Relaxed crystal structures

Sn(SCN)F (Pnma), relaxed in r2SCAN+rVV10:
{"group": "Pnma", "cell": {"a": 7.601, "b": 4.292, "c": 11.903}, "sites": [["Sn", "4c", 0.1329, 0.25, 0.1013], ["C", "4c", 0.4314, 0.25, 0.8929], ["N", "4c", 0.3145, 0.25, 0.9575], ["S", "4c", 0.0862, 0.25, 0.7002], ["F", "4c", 0.4215, 0.25, 0.5272]]}

CAsON2S2F5 (P21/c), relaxed in r2SCAN+rVV10:
{"group": "P2_1/c", "cell": {"a": 7.851, "b": 9.933, "c": 9.594, "beta": 117.75}, "sites": [["C", "4e", -0.0089, 0.1759, 0.3166], ["As", "4e", 0.317, 0.1249, 0.61], ["O", "4e", 0.0892, 0.2103, 0.4614], ["N", "4e", 0.1288, 0.5698, 0.4505], ["N", "4e", 0.1817, 0.7276, 0.2717], ["S", "4e", 0.0663, 0.0617, 0.2133], ["S", "4e", 0.283, 0.6707, 0.4473], ["F", "4e", 0.2131, 0.1221, 0.7349], ["F", "4e", 0.2123, 0.5304, 0.034], ["F", "4e", 0.4046, 0.2161, 0.1741], ["F", "4e", 0.4043, 0.1304, 0.4736], ["F", "4e", 0.477, 0.55, 0.7503]]}

CAsON2S2F5 (P21/c), relaxed in r2SCAN:
{"group": "P2_1/c", "cell": {"a": 7.96, "b": 10.437, "c": 9.72, "beta": 117.91}, "sites": [["C", "4e", 0.0001, 0.1754, 0.323], ["As", "4e", 0.3203, 0.1232, 0.6164], ["O", "4e", 0.0956, 0.2055, 0.4668], ["N", "4e", 0.1184, 0.5778, 0.4436], ["N", "4e", 0.168, 0.728, 0.2656], ["S", "4e", 0.0715, 0.0653, 0.2202], ["S", "4e", 0.2671, 0.6768, 0.4402], ["F", "4e", 0.2133, 0.1211, 0.736], ["F", "4e", 0.2161, 0.524, 0.0393], ["F", "4e", 0.407, 0.2256, 0.181], ["F", "4e", 0.409, 0.1289, 0.4837], ["F", "4e", 0.4778, 0.5513, 0.7439]]}

La2C2F (C2/c), relaxed in r2SCAN+rVV10:
{"group": "C2/c", "cell": {"a": 13.559, "b": 4.347, "c": 6.71, "beta": 107.23}, "sites": [["La", "8f", 0.1382, 0.1821, 0.1163], ["C", "8f", 0.2214, 0.3717, 0.5154], ["F", "4e", 0, 0.893, 0.25]]}

La2C2F (C2/m), relaxed in r2SCAN+rVV10:
{"group": "C2/m", "cell": {"a": 7.457, "b": 3.823, "c": 6.903, "beta": 118.77}, "sites": [["La", "4i", 0.2443, 0, 0.2435], ["C", "4i", 0.4549, 0, 0.0646], ["F", "2c", 0, 0, 0.5]]}

Rb3(CO3)F (R-3c), relaxed in r2SCAN+rVV10:
{"group": "R-3c", "cell": {"a": 7.738, "c": 16.816}, "sites": [["Rb", "18e", 0.4311, 0, 0.25], ["C", "6a", 0, 0, 0.25], ["O", "18e", 0.8324, 0, 0.25], ["F", "6b", 0, 0, 0]]}

Cs3(CO3)F (R-3c), relaxed in r2SCAN+rVV10:
{"group": "R-3c", "cell": {"a": 8.191, "c": 17.971}, "sites": [["Cs", "18e", 0.4257, 0, 0.25], ["C", "6a", 0, 0, 0.25], ["O", "18e", 0.8416, 0, 0.25], ["F", "6b", 0, 0, 0]]}
